Relaxed surfaces of In2C3N6 (P321)

Miller indices refer to the conventional cell with roughly a = 6.0 Å, c = 19.3 Å. A slab's termination, or an adsorbate's site, needn't be the most stable one. Unless it was free, the lattice is the bulk crystal's, which may come from another functional.

A (01-11) slab (36 C, 24 In and 72 N atoms), relaxed in r2SCAN+rVV10 with the first 57 atoms held:
132
Lattice="6.0268 0 0 -3.0134 20.0376 0 0 0 29.6356" pbc="T T F"
N 2.363 10.002 11.527
C 0.936 16.223 11.52
N 5.291 2.544 11.772
N 0.659 15.114 11.95
C 5.292 1.36 12.08
N 3.673 7.643 12.209
N 5.291 0.175 12.387
C 3.949 6.534 12.64
N -0.651 12.754 12.633
N -2.381 17.858 13.042
In 0 4.195 13.117
N 4.198 5.439 13.119
C -0.92 11.643 13.061
In 3.013 9.349 13.528
N -1.162 10.544 13.535
C -2.104 16.749 13.472
N 1.864 3.053 13.66
C 1.874 1.874 13.985
In 0 14.462 13.951
N -1.855 15.653 13.95
N 1.196 8.165 14.146
N 1.197 5.724 14.176
C 1.168 6.945 14.161
N 1.885 0.693 14.309
In 3.013 19.535 14.384
N 1.813 10.838 14.623
C 1.84 12.058 14.599
N 1.813 13.279 14.576
In 3.013 4.582 14.814
N 4.898 3.385 14.89
C 1.168 17.172 15.037
N 1.197 18.392 15.023
N 1.196 15.951 15.053
C 4.888 2.205 15.214
N 4.172 8.463 15.248
In 0 9.654 15.248
N 4.878 1.025 15.539
C 3.923 7.367 15.726
N -1.162 13.572 15.664
In 3.013 14.768 15.67
C -0.92 12.473 16.138
N -1.829 18.677 16.08
In 0 19.921 16.082
N 3.646 6.259 16.157
N -0.651 11.362 16.566
C -2.078 17.582 16.559
N 2.278 3.904 16.812
N -2.354 16.473 16.99
C 2.279 2.719 17.119
N 0.659 9.002 17.248
N 2.278 1.534 17.426
C 0.936 7.894 17.679
N 2.363 14.114 17.672
C 2.094 13.003 18.1
N 0.632 19.217 18.081
In 3.013 5.555 18.156
N 1.184 6.798 18.158
N 0.505 6.352 7.216
C 0.835 5.271 7.631
N 2.477 11.418 7.645
N 0.44 16.465 8.027
N 1.107 4.129 8.062
C 2.142 10.337 8.059
In 2.948 2.965 8.19
N 1.87 9.193 8.476
C 0.82 15.401 8.456
N 4.801 1.71 8.596
In 0.12 7.951 8.587
C 4.767 0.524 8.921
N 1.137 14.279 8.891
In 2.892 13.01 8.991
N 4.229 6.847 9.124
N 4.193 4.412 9.18
C 4.183 5.636 9.154
N 1.74 19.381 9.241
N -1.175 9.472 9.421
In 0 18.023 9.396
C -1.144 10.696 9.47
N -1.205 11.908 9.529
N 1.794 1.976 9.79
In -0.044 3.248 9.775
N -1.858 14.539 9.853
C -1.932 15.759 9.917
C 1.773 0.776 10.004
N -1.911 16.975 9.979
In 3.044 8.346 10.211
N -1.273 19.608 10.208
N 1.211 7.107 10.289
In -0.038 13.42 10.628
C 0.953 5.995 10.721
N 1.818 12.239 10.728
N 0.661 4.879 11.114
C 2.074 11.121 11.144
N 1.162 17.344 11.09
In 2.976 18.548 11.07
N 1.848 11.886 18.51
C 0.929 18.095 18.457
N 4.905 4.441 18.617
In 0.009 10.654 18.625
N 1.186 16.977 18.87
C 4.891 3.267 18.951
In 3.035 15.773 19.032
N 4.199 7.1 19.239
N 4.886 2.082 19.277
C 4.172 8.312 19.321
N 4.233 9.539 19.386
In 3.038 0.841 19.455
N -1.182 12.222 19.621
C -1.132 13.432 19.701
N -1.175 14.657 19.767
N 1.915 4.754 19.915
In 0.005 5.955 19.996
N -1.804 17.31 20.053
C -1.84 18.523 20.116
C 1.9 3.568 20.217
In 2.956 11.087 20.246
N -1.782 19.745 20.171
N 1.189 9.897 20.337
N 1.873 2.383 20.516
In 0.109 16.178 20.632
C 0.919 8.743 20.744
N 1.859 14.919 20.722
In -0.045 1.227 20.999
N 0.584 7.665 21.133
C 2.177 13.787 21.147
N 1.232 19.954 21.063
C 0.909 18.839 21.511
N 2.558 12.722 21.557
N 5.254 4.836 21.658
N 0.536 17.779 21.95
C 5.386 3.708 22.073
N 5.491 2.567 22.544

A (10-10) slab (24 C, 16 In and 48 N atoms), relaxed in r2SCAN+rVV10:
88
Lattice="6.0268 0 0 0 19.3459 0 0 0 23.6906" pbc="T T F"
N 0.561 1.053 6.131
C 0.778 19.263 6.566
N 4.499 3.839 6.785
N 1.085 18.143 6.928
N 4.273 15.692 6.986
C 4.526 4.98 7.157
In 5.752 2.317 7.476
N 4.5 6.179 7.502
N 1.999 8.334 7.523
C 4.12 14.557 7.464
C 2.141 9.594 7.676
In 5.789 16.799 7.724
In 0.19 7.366 7.762
N 2.37 10.742 7.823
N 3.947 13.415 7.807
N 1.428 5.841 8.721
C 1.107 4.672 8.875
N 4.92 8.565 8.905
N 0.76 3.51 9.004
In 3.175 7.194 9.044
N 5.145 1.21 9.228
C 4.951 9.727 9.314
In 3.094 12.228 9.27
C 5.143 19.327 9.334
N 0.644 15.689 9.387
C 0.936 14.508 9.542
N 5.128 18.119 9.462
N 4.909 10.864 9.711
N 1.224 13.346 9.761
N 3.844 6.048 10.779
N 2.42 8.47 10.757
C 2.162 9.671 10.802
N 1.952 10.871 10.827
In 0.045 2.441 10.88
C 4.064 4.856 10.924
N 1.895 1.196 11.037
N 4.26 13.267 10.961
N 4.261 3.666 11.118
In 0.022 16.918 11.146
In 0.096 12.008 11.162
C 4.245 14.449 11.236
C 1.888 19.325 11.168
N 1.889 18.109 11.301
N 4.277 15.647 11.512
N 1.263 3.698 12.179
N 4.903 1.237 12.39
C 4.902 0.021 12.522
In 3.036 2.428 12.544
C 1.232 4.897 12.455
In 3.11 7.338 12.528
N 1.248 15.68 12.573
N 1.247 6.079 12.73
N 4.908 18.149 12.653
C 1.051 14.49 12.767
In 3.058 16.905 12.811
N 4.965 8.475 12.864
C 5.175 9.675 12.888
N 5.433 10.876 12.933
N 0.831 13.298 12.912
N 4.237 6 13.93
N 1.895 8.482 13.979
C 3.95 4.838 14.149
N 2.115 1.227 14.228
N 3.658 3.657 14.303
C 2.13 0.019 14.357
In 0.081 7.118 14.42
C 1.938 9.619 14.377
N 2.131 18.136 14.462
In 0.162 12.152 14.647
N 3.774 15.836 14.687
N 1.907 10.781 14.785
C 4.12 14.674 14.816
N 4.441 13.505 14.97
N 0.934 5.93 15.883
N 5.383 8.604 15.868
In 3.203 11.98 15.928
In 2.776 2.547 15.967
C 5.154 9.752 16.015
C 1.107 4.789 16.227
N 5.013 11.011 16.168
N 1.486 13.167 16.189
In 2.739 17.029 16.215
C 1.513 14.366 16.534
N 1.26 3.654 16.705
N 4.098 1.203 16.763
N 1.486 15.507 16.906
C 3.792 0.083 17.125
N 3.574 18.293 17.56

A (11-20) slab (48 C, 32 In and 96 N atoms), relaxed in r2SCAN+rVV10 with the first 61 atoms held:
176
Lattice="10.4388 0 0 0 19.3459 0 0 0 25.7775" pbc="T T F"
C 5.219 0 10.649
N 5.208 1.224 10.649
N 5.231 18.122 10.649
N 8.721 8.488 10.733
N 1.717 10.857 10.733
In 6.959 2.398 11.384
In 3.48 2.468 11.384
In 0 7.183 11.384
In 6.959 7.336 11.384
In 3.48 12.01 11.384
In 0 12.163 11.384
In 3.48 16.947 11.384
In 6.959 16.878 11.384
N 5.226 3.668 12.016
N 8.677 6.033 12.043
N 1.762 13.313 12.043
N 5.212 15.678 12.016
C 5.353 4.85 12.294
C 8.55 4.85 12.32
C 1.889 14.496 12.32
C 5.086 14.496 12.294
N 5.529 6.033 12.542
N 4.909 13.313 12.542
N 2.059 3.668 12.581
N 8.373 3.668 12.568
C 1.755 4.85 12.552
N 1.452 6.033 12.58
N 8.987 13.313 12.58
C 8.684 14.496 12.552
N 2.066 15.678 12.568
N 8.38 15.678 12.581
N 3.252 1.224 13.248
N 0.295 8.488 13.197
N 6.642 8.488 13.235
C 0 9.673 13.224
N 3.797 10.857 13.235
N 10.144 10.857 13.197
N 7.186 18.122 13.248
C 3.246 0 13.258
C 7.193 0 13.258
N 7.198 1.224 13.269
N 3.241 18.122 13.269
C 3.626 9.673 13.478
C 6.813 9.673 13.478
C 0 0 13.663
N 10.427 1.224 13.662
N 3.502 8.488 13.747
N 6.937 10.857 13.747
N 0.012 18.122 13.662
In 1.74 2.398 14.397
In 8.699 2.468 14.397
In 5.219 7.183 14.397
In 1.74 7.336 14.397
In 8.699 12.01 14.397
In 5.219 12.163 14.397
In 1.74 16.878 14.397
In 8.699 16.947 14.397
N 0.007 3.668 15.03
N 10.432 15.678 15.03
N 3.458 6.033 15.057
N 6.981 13.313 15.057
N 7.52 1.328 7.116
N 2.919 18.017 7.116
N 6.485 8.348 7.205
N 0.219 8.466 7.168
C 0 9.673 7.223
N 10.22 10.88 7.168
N 3.953 10.998 7.205
C 7.354 0.152 7.433
C 3.085 19.194 7.433
C 6.744 9.479 7.527
C 3.694 9.867 7.527
C 0 0 7.616
N 0.079 1.218 7.628
N 10.359 18.128 7.628
N 3.332 1.019 7.718
N 7.107 18.327 7.718
N 3.469 8.681 7.843
N 6.97 10.665 7.843
In 1.667 7.583 8.342
In 8.771 11.763 8.342
In 8.751 2.377 8.422
In 5.1 7.334 8.44
In 5.339 12.012 8.44
In 1.688 16.969 8.422
In 1.814 2.236 8.454
In 8.625 17.11 8.454
N 3.327 6.037 8.593
N 7.112 13.309 8.593
N 0.071 3.7 8.683
N 10.368 15.645 8.683
C 0.175 4.863 9.091
C 3.233 4.897 9.062
C 7.205 14.449 9.062
C 10.264 14.482 9.091
N 3.099 3.765 9.486
C 6.942 4.857 9.514
N 0.341 6.011 9.454
N 6.517 6.006 9.547
N 3.921 13.34 9.547
N 10.097 13.334 9.454
C 3.497 14.489 9.514
N 7.34 15.581 9.486
N 7.373 3.713 9.571
N 3.065 15.633 9.571
N 8.492 1.177 10.311
N 1.447 8.469 10.327
N 5.431 8.472 10.323
C 5.219 9.673 10.346
N 5.007 10.873 10.323
N 8.992 10.877 10.327
N 1.946 18.168 10.311
C 1.91 0.042 10.389
C 8.529 19.303 10.389
N 1.851 1.267 10.467
C 1.598 9.663 10.526
C 8.84 9.683 10.526
N 8.588 18.079 10.467
C 0.13 4.861 15.249
C 10.309 14.485 15.249
C 3.34 4.841 15.275
C 7.099 14.505 15.275
C 7.003 4.888 15.426
N 6.781 6.087 15.449
N 3.658 13.259 15.449
C 3.436 14.458 15.426
N 3.186 3.651 15.482
N 7.221 3.689 15.455
N 0.288 6.053 15.458
N 10.151 13.293 15.458
N 3.218 15.657 15.455
N 7.253 15.695 15.482
N 5.651 8.529 16.22
N 4.788 10.817 16.22
C 2.176 0.004 16.31
N 2.113 1.226 16.316
N 8.215 1.223 16.28
N 1.374 8.537 16.326
C 5.219 9.673 16.266
N 9.065 10.809 16.326
N 2.224 18.123 16.28
N 8.326 18.12 16.316
C 8.263 19.341 16.31
C 1.504 9.674 16.733
C 8.935 9.672 16.733
N 8.85 8.524 17.19
N 1.589 10.821 17.19
In 7.082 7.239 17.338
In 3.357 12.107 17.338
In 6.846 2.608 17.357
In 0.065 6.965 17.44
In 10.374 12.381 17.44
In 3.593 16.738 17.357
C 5.219 0 17.493
N 5.11 1.22 17.503
In 3.385 2.751 17.472
In 7.053 16.594 17.472
N 5.329 18.125 17.503
N 5.178 3.933 17.853
N 5.26 15.413 17.853
N 8.701 5.899 17.974
N 1.738 13.446 17.974
C 5.402 5.11 18.198
C 5.037 14.235 18.198
C 8.466 4.721 18.308
C 1.973 14.624 18.308
N 5.669 6.232 18.549
N 4.77 13.114 18.549
N 8.19 3.599 18.647
C 1.746 4.871 18.567
N 1.531 6.08 18.591
N 8.908 13.266 18.591
C 8.693 14.475 18.567
N 2.249 15.747 18.647
N 1.966 3.666 18.656
N 8.473 15.68 18.656

A (11-22) slab (48 C, 32 In and 96 N atoms), relaxed in r2SCAN+rVV10 with the first 76 atoms held:
176
Lattice="10.4388 0 0 0 20.2629 0 0 0 25.8688" pbc="T T F"
N 5.226 1.521 11.028
N 6.981 11.618 11.046
C 5.219 7.792 11.09
N 0.012 16.624 11.145
C 3.246 17.913 11.123
C 7.193 17.913 11.123
N 8.721 6.505 11.237
C 1.593 7.716 11.332
C 8.845 7.716 11.332
N 4.924 8.931 11.417
In 0 5.065 11.47
In 6.959 5.211 11.516
N 9.016 8.919 11.454
N 10.129 11.47 11.522
In 1.74 15.218 11.477
In 8.699 15.284 11.497
C 0 17.793 11.509
N 3.252 19.084 11.477
N 7.198 19.078 11.497
N 2.059 1.353 11.567
N 8.373 1.357 11.555
C 5.353 2.567 11.645
N 3.768 11.459 11.558
C 10.305 12.673 11.637
C 8.55 2.56 11.67
C 7.108 12.665 11.662
N 10.432 13.884 11.723
N 8.677 3.771 11.757
C 1.755 2.491 11.891
N 1.717 8.767 11.942
C 3.465 12.596 11.883
N 10.427 18.961 11.873
N 5.529 3.623 12.234
N 1.452 3.611 12.27
N 3.161 13.716 12.262
N 7.285 13.72 12.251
In 3.48 9.674 12.906
In 1.74 19.864 12.924
In 8.699 19.93 12.945
In 0 9.82 12.951
N 0.295 5.773 13.589
N 6.642 5.761 13.626
N 8.46 15.845 13.646
N 1.967 15.851 13.627
N 0.007 0.625 13.905
N 1.762 10.722 13.923
C 0 6.895 13.967
N 5.231 15.728 14.022
C 1.973 17.017 14
C 8.466 17.017 14
N 3.502 5.609 14.114
C 3.626 6.82 14.209
C 6.813 6.82 14.209
In 5.219 4.169 14.347
N 3.797 8.023 14.331
N 10.144 8.034 14.294
N 3.154 0.461 14.432
N 7.278 0.457 14.444
In 1.74 4.315 14.393
N 4.909 10.574 14.399
N 8.987 10.562 14.435
In 6.959 14.322 14.354
In 3.48 14.388 14.374
C 5.219 16.896 14.386
N 1.979 18.182 14.374
N 8.472 18.188 14.355
C 0.134 1.671 14.522
C 3.331 1.663 14.547
C 1.889 11.769 14.539
C 5.086 11.777 14.514
N 3.458 2.875 14.634
N 5.212 12.988 14.601
N 5.208 18.065 14.75
C 6.974 1.594 14.768
N 6.937 7.871 14.819
C 8.684 11.7 14.76
N 0.427 7.377 7.77
N 6.369 7.563 7.754
N 8.259 17.513 7.77
N 2.359 17.689 7.799
N 1.555 12.801 7.976
N 3.495 4.81 8.308
C 0.157 8.433 8.257
N 5.231 14.862 8.344
C 6.607 8.559 8.388
N 5.32 17.551 8.4
C 8.462 18.535 8.358
C 2.094 18.703 8.371
C 3.431 3.568 8.566
N 3.441 7.538 8.578
C 5.147 13.621 8.577
In 1.777 6.026 8.715
In 5.244 6.02 8.667
C 3.346 8.728 8.708
N 10.307 9.578 8.706
In 1.435 10.92 8.672
N 5.035 12.455 8.735
C 1.827 13.746 8.682
In 6.99 16.055 8.68
In 3.6 16.21 8.721
C 5.256 18.736 8.654
N 7.261 2.276 8.765
N 3.325 2.407 8.761
N 3.307 9.968 8.848
N 9.116 12.289 8.852
N 8.619 19.641 8.937
N 1.865 19.807 8.932
N 5.196 19.935 8.908
N 10.316 2.149 9.001
N 6.819 9.62 9.013
C 6.925 3.387 9.059
C 8.723 13.401 9.093
C 0.192 3.287 9.178
N 2.095 14.757 9.325
N 0.421 4.486 9.388
N 6.636 4.556 9.394
N 8.377 14.563 9.393
In 10.427 0.191 9.515
In 6.946 0.538 9.948
In 8.6 10.483 9.938
In 3.516 0.643 9.984
In 5.201 10.74 10.014
N 1.439 6.643 10.779
N 5.486 6.65 10.759
N 3.263 16.722 10.828
N 7.201 16.736 10.78
N 0.258 2.741 15.065
N 6.675 2.728 15.115
N 2.052 12.838 15.094
N 8.42 12.842 15.091
In 8.748 8.707 15.862
In 5.33 8.992 15.905
In 6.878 18.958 15.921
In 0.041 18.721 15.991
In 3.555 19.128 15.972
N 10.409 16.732 16.442
N 5.536 4.943 16.472
N 7.3 14.865 16.495
N 3.067 14.976 16.476
N 1.353 4.698 16.563
C 5.127 6.082 16.758
C 7.132 16.063 16.819
C 3.22 16.178 16.798
N 1.627 19.861 16.821
N 5.268 20.125 16.848
N 7.128 9.796 16.873
N 8.794 19.664 16.898
N 4.683 7.188 16.972
N 0.259 9.43 16.987
C 10.41 15.705 17.03
C 8.734 0.62 17.112
N 8.871 6.914 17.063
C 0.198 10.67 17.119
N 6.934 17.204 17.112
N 3.389 17.323 17.089
In 10.349 3.19 17.193
In 6.893 3.398 17.202
C 1.6 5.696 17.24
In 2.165 8.468 17.217
N 3.658 9.89 17.176
N 0.083 11.862 17.239
In 1.755 13.415 17.167
In 8.674 13.357 17.198
N 8.621 1.803 17.313
C 8.77 5.757 17.273
C 1.373 0.668 17.424
C 5.455 0.928 17.469
N 8.69 4.519 17.546
C 7.341 10.847 17.511
C 3.357 11.021 17.642
N 10.417 14.584 17.596
N 1.13 1.669 18.039
N 1.832 6.629 17.973
N 5.669 1.934 18.097
N 3.078 12.068 18.146
N 7.578 11.836 18.158
